Relaxed point defects in ZnBe2P3Na3 (P-62m)

Each is one defect in a periodic cell, named by the atoms that it adds and removes. Nearby atoms may have rearranged, and its site needn't be the most stable one. Unless it was free, the lattice is the bulk crystal's, which may come from another functional.

One Be vacancy (Be11Na18P18Zn6, charge -2), loosely relaxed in r2SCAN:
53
Lattice="3.2653 -5.6557 8.9694 -6.5307 0 8.9694 -3.2653 -5.6557 -8.9694" pbc="T T T"
Zn -3.238 -5.662 -4.487
Na -5.452 -5.642 -2.204
Na -2.166 -3.768 -2.205
Na -2.001 -7.54 -2.015
P -4.411 -7.65 -0.061
P -4.394 -3.667 -0.074
P -1.163 -1.976 -0.134
P -1.18 -9.372 -0.012
Be -6.529 -7.527 -0.013
P -7.486 -5.642 0.047
Zn -3.233 -5.63 0.034
Be -0.069 -3.744 0.024
P -0.984 -5.584 0.229
Na -2.019 -7.56 2.078
Na -5.461 -5.649 2.216
Na -2.159 -3.725 2.181
P -4.412 -7.662 4.413
P -4.403 -3.675 4.435
P -1.144 -1.996 4.407
Be -3.261 -1.878 4.449
Be -3.265 -9.425 4.474
P -1.136 -9.329 4.475
Be -6.518 -7.544 4.485
Be 0.004 -7.536 4.52
Zn -3.252 -5.673 4.483
Be -6.531 -3.777 4.474
Be 0.003 -3.77 4.494
P -7.465 -5.669 4.582
P -0.943 -5.66 4.612
Na -5.443 -1.93 6.743
Na -2.201 -7.562 6.762
Na 1.066 -5.604 6.806
Na -2.168 -3.754 6.75
Na -5.517 -9.32 6.86
Na -5.571 -5.8 6.991
Be -3.234 -9.378 8.925
P -4.376 -7.656 8.872
Be -0.008 -7.519 8.938
Zn 3.243 -5.653 8.942
Zn -3.266 -5.69 8.959
Be 0.009 -3.816 8.973
P -4.422 -3.662 8.96
P -0.98 -5.656 9.063
Na -5.54 -9.241 10.97
Na -2.196 -7.585 11.12
Na -5.481 -5.764 11.101
Na 1.085 -5.612 11.154
Na -2.162 -3.744 11.151
Na -5.426 -1.915 11.172
P -4.416 -7.665 13.394
Zn -3.26 -5.665 13.449
P -4.404 -3.672 13.443
P -0.95 -5.659 13.497

One interstitial P atom (Be12Na18P19Zn6, charge +1), loosely relaxed in r2SCAN:
55
Lattice="3.2653 -5.6557 8.9694 -6.5307 0 8.9694 -3.2653 -5.6557 -8.9694" pbc="T T T"
Zn -3.279 -5.612 -4.575
Na -2.444 -7.234 -2.243
Na -5.384 -5.807 -2.243
Na -2.141 -3.73 -2.245
P -1.219 -9.326 -0.279
P -4.455 -7.617 -0.015
Zn -3.294 -5.614 0.033
P -0.995 -5.639 0.012
P -4.425 -3.641 -0.017
P -1.167 -1.972 0.003
Be -6.566 -7.535 0.063
P -7.474 -5.649 0.072
Be -0.034 -3.756 0.053
Be -6.523 -3.749 0.107
Na -2.19 -7.468 2.169
Na -5.494 -5.681 2.322
Na -2.188 -3.726 2.258
Be -3.246 -9.391 4.288
P -1.137 -9.287 4.255
P -4.419 -7.647 4.428
Be 0.005 -7.503 4.418
Zn -3.287 -5.656 4.487
P -7.521 -5.621 4.514
P -0.98 -5.638 4.496
Be -6.549 -3.751 4.52
P -4.425 -3.662 4.543
Be -0.101 -3.746 4.539
P -1.175 -1.961 4.506
Be -3.289 -1.874 4.475
Be -6.551 -7.503 4.7
P -6.875 -8.935 6.61
Na -4.425 -9.661 6.71
Na -2.098 -7.477 6.686
Na 1.035 -5.773 6.692
Na -5.508 -5.722 6.74
Na -2.261 -3.755 6.731
Na -5.453 -1.942 6.761
Be -6.548 -7.507 8.815
Zn -6.508 -11.303 8.934
Be -0.012 -7.507 8.941
P -0.991 -5.636 8.896
Be -0.11 -3.742 8.853
P -4.437 -7.659 9.013
Zn -3.295 -5.668 9.003
P -4.441 -3.674 9.112
Na -5.371 -9.382 11.229
Na -2.17 -7.558 11.244
Na -5.506 -5.729 11.179
Na 1.033 -5.737 11.158
Na -2.174 -3.725 11.197
Na -5.439 -1.844 11.248
P -0.925 -5.639 13.348
P -4.418 -7.629 13.482
Zn -3.223 -5.658 13.458
P -4.478 -3.689 13.524

One interstitial P atom (Be12Na18P19Zn6, charge +3), relaxed in r2SCAN:
55
Lattice="3.2653 -5.6557 8.9694 -6.5307 0 8.9694 -3.2653 -5.6557 -8.9694" pbc="T T T"
Zn -3.31 -5.752 -4.472
Na -5.514 -5.719 -2.393
Na -2.156 -3.812 -2.398
Na -2.179 -7.655 -2.31
P -7.547 -5.773 -0.214
P -4.44 -3.739 -0.172
Be -3.243 -9.428 0.048
P -1.134 -9.388 0.046
Be -0.009 -7.617 0.008
Zn -3.18 -5.82 0.004
P -0.9 -5.732 -0.019
Be -0.013 -3.846 -0.018
P -1.152 -2.094 -0.021
Zn -0.06 -0.07 0.006
P -4.43 -7.717 0.054
Be -3.197 -1.908 0.087
P -6.579 -3.99 0.614
Na -2.183 -7.641 2.322
Na -2.146 -3.815 2.349
Na -5.487 -5.845 2.454
Be -3.333 -9.503 4.427
P -1.193 -9.422 4.427
Be -6.597 -3.845 4.423
P -4.484 -7.718 4.465
Be -6.6 -7.605 4.507
Be -0.054 -7.606 4.456
P -7.555 -5.729 4.48
Zn -3.313 -5.717 4.454
P -1.013 -5.718 4.507
Be -0.064 -3.827 4.521
P -4.456 -3.748 4.468
P -1.211 -2.061 4.505
Be -3.316 -1.946 4.478
Na -2.272 -7.671 6.247
Na -5.478 -9.508 6.592
Na -5.52 -5.666 6.581
Na 1.033 -5.728 6.636
Na -2.238 -3.774 6.636
Na -5.501 -1.991 6.574
P -4.292 -7.76 8.805
Be -2.09 -7.484 8.816
P -4.449 -3.687 8.954
Be -3.239 -1.945 8.971
P -0.969 -5.728 9.084
Zn -3.301 -5.574 9.073
Na -5.548 -5.658 11.334
Na 1.073 -5.718 11.345
Na -2.233 -3.769 11.341
Na -5.485 -1.995 11.308
Na -5.572 -9.5 11.39
Na -2.236 -7.612 11.568
P -4.479 -7.706 13.411
P -1.024 -5.719 13.431
Zn -3.331 -5.708 13.454
P -4.474 -3.738 13.483

One interstitial P atom (Be12Na18P19Zn6, charge -3), loosely relaxed in r2SCAN:
55
Lattice="3.2653 -5.6557 8.9694 -6.5307 0 8.9694 -3.2653 -5.6557 -8.9694" pbc="T T T"
Zn -3.244 -5.66 -4.555
Na -2.439 -7.668 -2.32
Na -5.353 -5.691 -2.283
Na -2.163 -3.782 -2.246
P -4.394 -7.687 -0.133
Be -3.24 -1.903 -0.072
Zn -9.773 -5.666 0.029
P -7.442 -5.702 -0.014
Zn -3.219 -5.684 -0.003
Be 0 -3.77 0.029
P -4.374 -3.7 -0.036
P -1.132 -2.005 -0.05
Be -6.481 -3.785 0.071
P -0.944 -5.623 0.15
P -1.189 -9.41 0.264
Na -2.084 -7.568 2.214
Na -5.455 -5.701 2.203
Na -2.144 -3.761 2.196
P -4.339 -7.68 4.121
Be -3.233 -9.432 4.329
P -7.502 -5.617 4.279
Zn -3.263 -5.7 4.387
Be -6.571 -3.755 4.402
Be -0.002 -3.812 4.353
P -4.426 -3.685 4.426
P -1.157 -2.015 4.404
Be -3.265 -1.902 4.437
P -0.967 -5.679 4.527
P -1.141 -9.352 4.561
Be -0.009 -7.55 4.572
Be -6.495 -7.555 4.652
Na -4.919 -9.947 6.67
P -6.357 -7.841 6.699
Na -2.278 -7.593 6.707
Na 1.156 -5.576 6.706
Na -5.471 -5.344 6.687
Na -2.156 -3.835 6.663
Na -5.473 -1.933 6.685
Be -6.544 -7.585 8.732
P -0.955 -5.695 8.897
P -4.383 -3.691 8.876
Be -3.234 -1.915 8.862
Zn -3.254 -5.715 8.984
Be 0.008 -3.829 8.995
P -4.351 -7.692 9.175
Na -2.197 -3.762 11.117
Na -5.462 -9.374 11.215
Na -2.122 -7.587 11.171
Na -5.475 -5.739 11.185
Na 1.069 -5.701 11.168
Na -5.368 -1.908 11.165
P -4.456 -3.719 13.185
Zn -3.276 -5.665 13.345
P -0.945 -5.687 13.339
P -4.441 -7.653 13.52

One interstitial Zn atom (Be12Na18P18Zn7, charge +2), loosely relaxed in r2SCAN:
55
Lattice="3.2653 -5.6557 8.9694 -6.5307 0 8.9694 -3.2653 -5.6557 -8.9694" pbc="T T T"
Zn -3.267 -5.636 -4.573
Zn -1.056 -9.336 -2.585
Na -2.46 -7.058 -2.169
Na -5.455 -5.67 -2.217
Na -2.12 -3.745 -2.211
P -1.126 -9.281 -0.373
P -0.957 -5.617 0.046
P -4.4 -3.632 -0.011
P -4.4 -7.607 0.053
Be -6.523 -7.508 0.065
P -7.464 -5.612 0.073
Zn -3.266 -5.596 0.09
Be -6.502 -3.727 0.072
Be 0.014 -3.733 0.06
P -1.154 -1.965 0.058
Na -2.189 -7.475 2.224
Na -5.457 -5.638 2.301
Na -2.161 -3.727 2.289
P -1.14 -9.318 4.249
Be -3.252 -9.414 4.392
Be -0.004 -7.535 4.388
P -4.409 -7.654 4.517
Be -6.502 -7.492 4.49
P -7.497 -5.65 4.546
Zn -3.262 -5.651 4.511
P -0.958 -5.657 4.489
Be -6.524 -3.766 4.525
Be -0.055 -3.766 4.478
P -4.405 -3.668 4.508
P -1.146 -1.98 4.535
Be -3.265 -1.88 4.52
Na -2.155 -7.529 6.713
Na -5.438 -5.613 6.746
Na -2.194 -3.732 6.748
Na -5.391 -1.945 6.741
Na -4.845 -9.456 6.792
Na 0.86 -6.119 6.758
Be -6.481 -7.451 8.868
Be -0.045 -3.738 8.86
Zn -6.487 -0.015 8.877
P -4.395 -7.618 9.005
Be -0.003 -7.509 9.024
Zn -3.25 -5.622 9.014
P -0.948 -5.624 8.991
P -4.398 -3.638 9.014
Na -5.334 -9.391 11.228
Na -2.151 -7.566 11.244
Na -5.482 -5.704 11.169
Na 1.029 -5.726 11.233
Na -2.087 -3.739 11.175
Na -5.462 -1.816 11.151
P -4.409 -3.677 13.172
P -4.422 -7.658 13.48
Zn -3.224 -5.711 13.457
P -0.941 -5.645 13.485

One interstitial Zn atom (Be12Na18P18Zn7, charge +1, atomic moments summing to 0.3 μB), loosely relaxed in r2SCAN:
55
Lattice="3.2653 -5.6557 8.9694 -6.5307 0 8.9694 -3.2653 -5.6557 -8.9694" pbc="T T T"
Zn -3.261 -5.623 -4.566
Zn -0.921 -9.656 -2.269
Na -2.349 -7.213 -2.252
Na -5.43 -5.696 -2.254
Na -2.125 -3.778 -2.253
P -1.167 -9.259 -0.047
P -4.422 -7.613 0.002
Be -6.536 -7.501 0.037
P -7.471 -5.62 0.02
Zn -3.266 -5.618 0.037
P -0.958 -5.616 0.003
Be -0.002 -3.73 0.036
P -4.406 -3.643 0.017
P -1.162 -1.975 0.014
Be -6.512 -3.738 0.057
Na -2.196 -7.472 2.218
Na -5.47 -5.625 2.265
Na -2.16 -3.715 2.266
P -1.132 -9.303 4.333
Be -3.242 -9.399 4.364
Be 0.001 -7.523 4.367
P -4.401 -7.632 4.468
Be -6.5 -7.466 4.524
P -7.486 -5.622 4.493
Zn -3.259 -5.63 4.484
P -0.955 -5.64 4.464
Be -6.526 -3.736 4.483
Be -0.051 -3.74 4.521
P -4.401 -3.647 4.523
P -1.151 -1.962 4.492
Be -3.264 -1.85 4.479
Na -4.767 -9.472 6.706
Na -2.157 -7.529 6.707
Na 0.823 -6.224 6.708
Na -5.45 -5.602 6.735
Na -2.183 -3.716 6.732
Na -5.419 -1.886 6.74
Be -6.502 -7.458 8.913
Be -0.058 -3.736 8.912
P -4.407 -7.628 8.957
Be -0.009 -7.519 9.025
Zn -3.263 -5.63 8.987
P -0.961 -5.635 8.955
P -4.407 -3.644 9.05
Na -5.392 -9.401 11.174
Na -5.447 -5.651 11.202
Na 1.075 -5.669 11.168
Na -2.141 -3.747 11.201
Na -5.471 -1.808 11.165
Na -2.173 -7.511 11.253
P -4.419 -7.64 13.414
P -0.931 -5.626 13.408
P -4.425 -3.619 13.446
Zn -3.237 -5.657 13.58
Zn -3.249 -5.641 17.787

P in place of one Na atom (Be12Na17P19Zn6, charge +2), loosely relaxed in r2SCAN:
54
Lattice="3.2653 -5.6557 8.9694 -6.5307 0 8.9694 -3.2653 -5.6557 -8.9694" pbc="T T T"
Zn -3.314 -5.661 -8.826
Zn -3.274 -5.669 -4.634
Na -2.206 -7.64 -2.232
Na -5.376 -5.655 -2.226
Na -2.212 -3.675 -2.226
P -0.954 -5.65 -0.175
P -4.378 -7.67 -0.081
P -1.123 -9.318 0.013
Zn -3.266 -5.662 -0.002
P -4.376 -3.655 -0.035
P -1.134 -1.998 0.02
Be -6.446 -7.599 0.069
Be -6.456 -3.71 0.108
P -7.475 -5.661 0.304
Na -2.216 -7.555 2.242
P -6.313 -5.605 2.154
Na -2.221 -3.763 2.24
P -7.44 -5.634 4.034
Be -6.423 -7.584 4.362
Zn -3.256 -5.662 4.42
P -0.937 -5.661 4.403
Be 0.019 -3.784 4.443
Be -6.428 -3.711 4.388
P -1.095 -9.332 4.506
Be 0.023 -7.528 4.468
P -4.351 -3.651 4.537
P -1.113 -2.002 4.482
Be -3.232 -9.44 4.583
P -4.358 -7.666 4.574
Be -3.231 -1.868 4.556
Na -5.474 -9.328 6.716
Na -2.157 -7.548 6.732
Na 1.072 -5.656 6.727
Na -5.383 -5.646 6.68
Na -2.159 -3.774 6.718
Na -5.458 -1.984 6.701
Be -6.522 -7.518 8.923
Be -6.521 -3.778 8.913
Be 0.017 -3.785 8.949
P -4.398 -3.67 8.941
P -4.413 -7.648 8.989
Be 0.018 -7.518 8.98
Zn -3.234 -5.661 8.968
P -0.942 -5.655 9.018
Na -5.565 -9.203 11.205
Na -2.11 -7.56 11.24
Na -5.459 -5.653 11.174
Na -2.099 -3.742 11.224
Na -5.549 -2.101 11.184
Na 0.985 -5.65 11.262
P -4.386 -3.654 13.443
P -4.397 -7.659 13.483
Zn -3.229 -5.657 13.512
P -0.934 -5.655 13.61

P in place of one Na atom (Be12Na17P19Zn6, charge -2), relaxed in r2SCAN:
54
Lattice="3.2653 -5.6557 8.9694 -6.5307 0 8.9694 -3.2653 -5.6557 -8.9694" pbc="T T T"
Zn -3.178 -5.664 -4.49
Na -5.176 -5.658 -2.403
Na -2.116 -7.555 -2.164
Na -2.128 -3.754 -2.172
P -7.448 -5.638 -0.998
P -4.358 -7.655 -0.054
P -4.342 -3.662 -0.056
Be -3.218 -9.415 -0.005
P -1.072 -9.321 0.05
P -1.082 -1.988 0.039
Be -3.211 -1.879 -0.007
Be -6.519 -7.387 0.053
Zn -9.599 -5.659 0.082
Zn -3.25 -5.659 0.07
P -0.923 -5.648 0.144
Be -6.527 -3.898 0.05
P -7.313 -5.633 1.212
Na -2.211 -7.552 2.257
Na -2.221 -3.759 2.254
Be -3.245 -9.439 4.466
P -1.107 -9.332 4.461
Be -6.493 -7.506 4.539
Be 0.022 -7.527 4.545
Zn -3.275 -5.669 4.516
Be -6.5 -3.803 4.526
P -1.116 -2 4.464
Be -3.241 -1.875 4.461
P -4.382 -7.676 4.561
P -0.943 -5.658 4.553
Be 0.02 -3.78 4.552
P -4.374 -3.663 4.565
P -7.448 -5.661 4.765
Na -5.524 -9.238 6.715
Na -5.497 -2.046 6.694
Na -2.183 -7.632 6.78
Na 1.175 -5.653 6.799
Na -2.184 -3.696 6.775
Na -5.412 -5.652 6.85
P -0.905 -5.65 8.947
P -4.386 -7.658 9.041
Zn -3.213 -5.656 9.027
P -4.368 -3.655 9.043
Be -6.491 -7.513 9.058
Be -6.49 -3.772 9.056
Na -2.15 -7.729 11.189
Na 1.138 -5.648 11.153
Na -2.151 -3.598 11.19
Na -5.52 -9.24 11.311
Na -5.419 -5.653 11.267
Na -5.486 -2.05 11.329
P -0.914 -5.661 13.278
Zn -3.199 -5.665 13.44
P -4.386 -7.659 13.497
P -4.377 -3.675 13.517

P in place of one Na atom (Be12Na17P19Zn6, charge +1, atomic moments summing to 0.5 μB), loosely relaxed in r2SCAN:
54
Lattice="3.2653 -5.6557 8.9694 -6.5307 0 8.9694 -3.2653 -5.6557 -8.9694" pbc="T T T"
Zn -3.295 -5.662 -8.841
Zn -3.275 -5.667 -4.628
Na -2.202 -7.646 -2.242
Na -5.389 -5.65 -2.226
Na -2.207 -3.674 -2.242
P -0.95 -5.652 -0.174
P -4.371 -7.679 -0.092
P -4.367 -3.649 -0.08
P -1.111 -9.32 0.011
Zn -3.269 -5.664 -0.032
P -1.124 -2.001 0.025
Be -6.452 -7.576 0.066
Be -6.463 -3.723 0.105
P -7.456 -5.658 0.235
Na -2.229 -7.558 2.234
P -6.352 -5.522 2.173
Na -2.24 -3.762 2.23
P -7.439 -5.65 4.129
Be -6.451 -7.574 4.398
Zn -3.269 -5.666 4.435
P -0.946 -5.659 4.409
Be 0.016 -3.782 4.44
Be -6.46 -3.727 4.404
P -1.106 -9.328 4.478
Be 0.018 -7.524 4.459
P -1.119 -2.001 4.45
Be -3.238 -9.439 4.569
P -4.369 -7.677 4.577
P -4.366 -3.659 4.563
Be -3.236 -1.878 4.55
Na -5.452 -9.34 6.735
Na -2.159 -7.556 6.73
Na 1.074 -5.655 6.724
Na -5.383 -5.648 6.694
Na -2.16 -3.763 6.722
Na -5.452 -1.982 6.712
Be -6.512 -7.517 8.93
Be -6.514 -3.779 8.927
Be 0.023 -3.783 8.948
P -4.404 -7.645 9.009
Be 0.024 -7.522 8.966
Zn -3.231 -5.659 8.993
P -0.935 -5.655 9.016
P -4.386 -3.67 8.969
Na -5.537 -9.224 11.21
Na -2.119 -7.617 11.231
Na -5.451 -5.656 11.18
Na -2.108 -3.705 11.222
Na -5.503 -2.072 11.192
Na 0.994 -5.653 11.252
P -4.385 -3.669 13.448
P -4.399 -7.655 13.47
Zn -3.233 -5.663 13.492
P -0.934 -5.664 13.605

P in place of one Be atom (Be11Na18P19Zn6, charge +3), relaxed in r2SCAN:
54
Lattice="3.2653 -5.6557 8.9694 -6.5307 0 8.9694 -3.2653 -5.6557 -8.9694" pbc="T T T"
Zn -3.255 -5.689 -4.487
Na -2.233 -7.562 -2.387
Na -2.193 -3.703 -2.382
Na -5.482 -5.65 -2.316
Be -3.365 -9.349 -0.002
P -1.182 -9.316 -0.034
P -4.462 -7.609 0.021
Be -6.564 -7.489 0.02
P -0.014 -7.523 -0.003
P -7.513 -5.623 0.014
Zn -3.363 -5.64 0.003
P -1.002 -5.62 0.013
Be -6.565 -3.793 -0.002
P -4.445 -3.612 -0.008
P -1.191 -1.994 -0.026
Na -5.489 -5.652 2.345
Na -2.24 -7.559 2.381
Na -2.201 -3.704 2.353
P -1.127 -9.365 4.399
Be 0.014 -7.56 4.392
P -0.95 -5.684 4.432
Be -3.253 -9.451 4.48
P -4.395 -7.674 4.539
Be -6.52 -7.558 4.548
P -7.481 -5.68 4.536
Zn -3.247 -5.679 4.489
Be -6.518 -3.79 4.482
Be 0.001 -3.796 4.492
P -4.389 -3.698 4.517
P -1.14 -2.022 4.508
Be -3.253 -1.901 4.514
Na -5.389 -9.495 6.588
Na -2.084 -7.567 6.579
Na 1.037 -5.729 6.586
Na -5.426 -5.599 6.599
Na -2.156 -3.749 6.644
Na -5.424 -1.909 6.641
P -4.413 -7.587 8.967
Be -0.019 -7.506 8.953
P -0.938 -5.622 8.96
Zn -3.23 -5.543 8.977
Be -6.492 -3.716 8.978
P -4.419 -3.631 9.005
Zn -6.507 -0.043 8.964
Na -5.389 -9.498 11.333
Na -2.087 -7.566 11.334
Na 1.039 -5.726 11.322
Na -5.42 -5.592 11.35
Na -2.155 -3.738 11.327
Na -5.421 -1.915 11.331
P -4.391 -7.677 13.361
Zn -3.241 -5.693 13.448
P -0.945 -5.682 13.466
P -4.398 -3.713 13.511

P in place of one Be atom (Be11Na18P19Zn6, charge +1), loosely relaxed in r2SCAN:
54
Lattice="3.2653 -5.6557 8.9694 -6.5307 0 8.9694 -3.2653 -5.6557 -8.9694" pbc="T T T"
Zn -3.276 -5.644 -4.487
Na -2.17 -7.55 -2.313
Na -5.485 -5.65 -2.264
Na -2.191 -3.721 -2.341
P -1.157 -9.384 -0.143
P -0.98 -5.673 -0.134
P -7.478 -5.693 0.048
Zn -3.29 -5.701 0.006
Be -6.538 -3.833 0
P -4.4 -3.693 -0.02
P -1.138 -2.058 -0.045
Be -3.243 -1.915 -0.036
P -4.417 -7.682 0.062
Be -6.521 -7.558 0.057
P 0.034 -7.577 0.496
Na -5.471 -5.656 2.291
Na -2.179 -3.726 2.269
Na -2.225 -7.56 2.352
Be -0.014 -7.512 4.398
P -0.976 -5.625 4.439
Be -3.285 -9.397 4.481
P -1.159 -9.314 4.45
P -4.434 -7.619 4.483
Be -6.548 -7.508 4.481
P -7.501 -5.631 4.482
Zn -3.273 -5.628 4.484
Be -6.544 -3.74 4.487
Be -0.022 -3.739 4.479
P -4.422 -3.645 4.509
P -1.169 -1.97 4.497
Be -3.28 -1.853 4.495
Na -5.466 -9.388 6.64
Na -2.134 -7.557 6.631
Na 1.047 -5.675 6.611
Na -5.462 -5.643 6.645
Na -2.169 -3.719 6.705
Na -5.425 -1.918 6.714
P -4.358 -7.667 8.821
P -0.922 -5.694 8.935
Zn -3.227 -5.646 8.975
Be -6.482 -3.806 8.976
Be -0.031 -3.772 8.973
P -4.387 -3.692 9.035
Zn -6.496 -0.06 8.969
Na -2.139 -7.571 11.248
Na -5.389 -9.448 11.34
Na 1.047 -5.651 11.256
Na -5.45 -5.588 11.311
Na -2.189 -3.731 11.27
Na -5.423 -1.912 11.255
P -4.423 -7.623 13.419
Zn -3.266 -5.64 13.446
P -0.969 -5.628 13.459
P -4.423 -3.649 13.457

P in place of one Be atom (Be11Na18P19Zn6, charge +2, atomic moments summing to 0.4 μB), relaxed in r2SCAN:
54
Lattice="3.2653 -5.6557 8.9694 -6.5307 0 8.9694 -3.2653 -5.6557 -8.9694" pbc="T T T"
Zn -3.27 -5.657 -4.484
Na -2.202 -3.706 -2.362
Na -2.203 -7.558 -2.345
Na -5.483 -5.653 -2.298
P -1.173 -9.386 -0.101
P -0.977 -5.656 -0.079
P -4.437 -7.656 0.043
Be -6.539 -7.536 0.043
P -7.487 -5.67 0.033
Zn -3.321 -5.684 0.004
Be -6.544 -3.825 0
P -4.417 -3.667 -0.014
P -1.16 -2.037 -0.028
Be -3.257 -1.898 -0.025
P 0.014 -7.575 0.261
Na -5.481 -5.649 2.324
Na -2.193 -3.713 2.317
Na -2.231 -7.561 2.358
P -1.148 -9.326 4.429
Be -0.006 -7.526 4.406
P -0.968 -5.643 4.426
Be -3.274 -9.414 4.482
P -4.42 -7.637 4.515
Be -6.537 -7.524 4.519
P -7.496 -5.643 4.521
Zn -3.265 -5.645 4.484
Be -6.537 -3.755 4.489
Be -0.014 -3.756 4.482
P -4.411 -3.662 4.51
P -1.159 -1.985 4.503
Be -3.271 -1.869 4.502
Na -5.423 -9.441 6.62
Na -2.108 -7.552 6.605
Na 1.038 -5.692 6.593
Na -5.444 -5.623 6.629
Na -2.167 -3.728 6.667
Na -5.425 -1.911 6.67
P -4.362 -7.632 8.868
P -0.918 -5.673 8.944
Zn -3.215 -5.599 8.975
Be -6.481 -3.766 8.979
P -4.399 -3.674 9.018
Be -0.063 -3.743 8.973
Zn -6.491 -0.073 8.969
Na -5.394 -9.462 11.335
Na -2.114 -7.561 11.289
Na 1.038 -5.686 11.29
Na -5.443 -5.597 11.328
Na -2.168 -3.729 11.303
Na -5.427 -1.906 11.297
P -4.415 -7.638 13.398
Zn -3.258 -5.655 13.447
P -0.961 -5.646 13.461
P -4.415 -3.669 13.482

Be in place of one P atom (Be13Na18P17Zn6, charge +3), loosely relaxed in r2SCAN:
54
Lattice="3.2653 -5.6557 8.9694 -6.5307 0 8.9694 -3.2653 -5.6557 -8.9694" pbc="T T T"
Zn -3.257 -5.653 -4.562
Na -2.164 -7.558 -2.366
Na -2.169 -3.743 -2.357
Na -5.31 -5.654 -2.328
P -0.947 -5.653 -0.128
P -1.096 -9.252 -0.013
P -4.372 -7.644 0.015
Zn -3.216 -5.662 -0.034
Be -7.56 -5.643 0.021
P -4.378 -3.691 -0.013
P -1.106 -2.062 0.028
Be -3.228 -1.907 0.031
Na -2.165 -7.568 2.337
Na -5.307 -5.65 2.294
Na -2.171 -3.736 2.346
P -7.493 -5.648 4.187
Be -6.538 -7.528 4.381
Be -6.539 -3.755 4.384
P -1.147 -9.325 4.505
P -4.423 -7.634 4.478
Be -0.009 -7.526 4.477
Zn -3.257 -5.651 4.473
P -0.965 -5.646 4.469
Be -0.013 -3.759 4.472
P -4.412 -3.669 4.468
P -1.157 -1.982 4.503
Be -3.275 -9.403 4.586
Be -3.273 -1.878 4.585
Na -5.525 -9.278 6.614
Na -2.128 -7.535 6.631
Na 1.007 -5.655 6.605
Na -5.48 -5.646 6.567
Na -2.141 -3.767 6.638
Na -5.514 -2.017 6.622
Be -6.531 -7.481 8.925
Be -6.52 -3.815 8.933
Be -3.11 -9.152 8.974
P -4.458 -7.651 8.958
Zn -3.182 -5.681 8.983
Zn 2.967 -5.661 8.998
Be 0.016 -3.823 9
P -4.425 -3.712 8.953
Be -3.141 -2.128 8.965
P -0.911 -5.686 9.065
Na -5.522 -9.282 11.3
Na -2.133 -7.538 11.337
Na -5.468 -5.645 11.287
Na -2.157 -3.767 11.326
Na -5.506 -2.019 11.284
Na 0.979 -5.658 11.432
P -4.416 -3.666 13.438
P -4.425 -7.64 13.452
Zn -3.276 -5.651 13.527
P -0.971 -5.643 13.722

Be in place of one P atom (Be13Na18P17Zn6, charge -2, atomic moments summing to 0.5 μB), relaxed in r2SCAN:
54
Lattice="3.2653 -5.6557 8.9694 -6.5307 0 8.9694 -3.2653 -5.6557 -8.9694" pbc="T T T"
Zn -3.224 -5.705 -4.501
Na -2.175 -7.551 -2.249
Na -5.518 -5.603 -2.153
Na -2.173 -3.744 -2.232
Be -3.303 -9.361 -0.053
P -1.193 -9.298 -0.051
P -4.449 -7.586 -0.072
P -1.221 -1.955 -0.057
Be -0.036 -7.506 -0.019
Zn -3.278 -5.601 -0.007
P -0.98 -5.616 0.032
Be -0.066 -3.712 -0.005
P -4.409 -3.605 -0.039
Be -6.54 -7.527 0.06
Zn -9.738 -5.655 0.107
Be -6.503 -3.735 0.073
Be -7.579 -5.538 0.224
Na -2.154 -7.56 2.207
Na -5.478 -5.615 2.205
Na -2.172 -3.727 2.184
P -1.111 -2.052 4.45
Be -3.224 -1.928 4.445
Be -3.229 -9.477 4.461
P -1.104 -9.371 4.467
P -4.373 -7.72 4.45
Be -6.491 -7.585 4.504
Be 0.036 -7.571 4.484
Zn -3.23 -5.706 4.464
P -0.916 -5.705 4.502
Be -6.508 -3.822 4.473
Be 0.032 -3.813 4.466
P -4.378 -3.72 4.469
P -7.441 -5.731 4.603
Na -2.195 -7.596 6.727
Na -2.186 -3.728 6.717
Na -5.436 -9.445 6.807
Na -5.47 -5.624 6.758
Na 1.127 -5.637 6.781
Na -5.468 -1.866 6.779
P -4.441 -7.619 8.932
Be -0.028 -7.487 8.932
Zn -3.309 -5.618 8.921
P -4.467 -3.621 8.93
P -1.006 -5.589 8.987
Na 1.12 -5.642 11.145
Na -5.446 -9.398 11.172
Na -2.186 -7.594 11.178
Na -5.468 -5.634 11.187
Na -2.167 -3.739 11.175
Na -5.444 -1.882 11.178
P -4.379 -7.703 13.434
P -0.897 -5.723 13.417
P -4.365 -3.729 13.425
Zn -3.214 -5.709 13.452

Be in place of one Na atom (Be13Na17P18Zn6, charge +1), relaxed in r2SCAN:
54
Lattice="3.2653 -5.6557 8.9694 -6.5307 0 8.9694 -3.2653 -5.6557 -8.9694" pbc="T T T"
Zn -3.266 -5.664 -8.867
Zn -3.232 -5.662 -4.603
Na -2.193 -7.631 -2.237
Na -5.38 -5.656 -2.211
Na -2.193 -3.685 -2.228
P -0.95 -5.656 -0.165
P -1.107 -9.325 -0.001
P -4.376 -7.673 -0.044
Zn -3.267 -5.662 0.005
P -4.372 -3.655 0.015
P -1.116 -2 -0.007
Be -3.235 -1.869 0.006
Be -6.455 -7.588 0.079
Be -6.463 -3.719 0.106
P -7.425 -5.66 0.237
Na -2.218 -7.555 2.239
Be -6.841 -5.615 2.186
Na -2.221 -3.758 2.236
P -7.394 -5.644 4.149
Be -6.439 -7.577 4.372
Zn -3.255 -5.659 4.423
P -0.933 -5.656 4.423
Be -6.444 -3.713 4.382
P -1.085 -9.329 4.512
P -4.359 -7.668 4.532
Be 0.032 -7.519 4.482
Be 0.029 -3.781 4.46
P -4.352 -3.651 4.494
P -1.096 -1.995 4.482
Be -3.216 -1.869 4.544
Be -3.22 -9.432 4.565
Na -5.438 -9.346 6.715
Na -2.146 -7.562 6.743
Na 1.085 -5.657 6.729
Na -5.384 -5.648 6.669
Na -2.15 -3.756 6.718
Na -5.431 -1.977 6.698
Be -6.51 -7.52 8.911
Be -6.515 -3.783 8.908
P -4.386 -3.676 8.947
P -4.395 -7.649 8.977
Zn -3.228 -5.66 8.97
P -0.928 -5.656 9.008
Be 0.027 -3.781 8.951
Na -5.601 -9.178 11.207
Na -2.103 -7.552 11.229
Na -5.448 -5.652 11.177
Na -2.095 -3.745 11.219
Na -5.571 -2.119 11.188
Na 1.023 -5.651 11.253
P -4.371 -3.668 13.447
P -4.382 -7.648 13.474
Zn -3.217 -5.657 13.496
P -0.914 -5.654 13.591
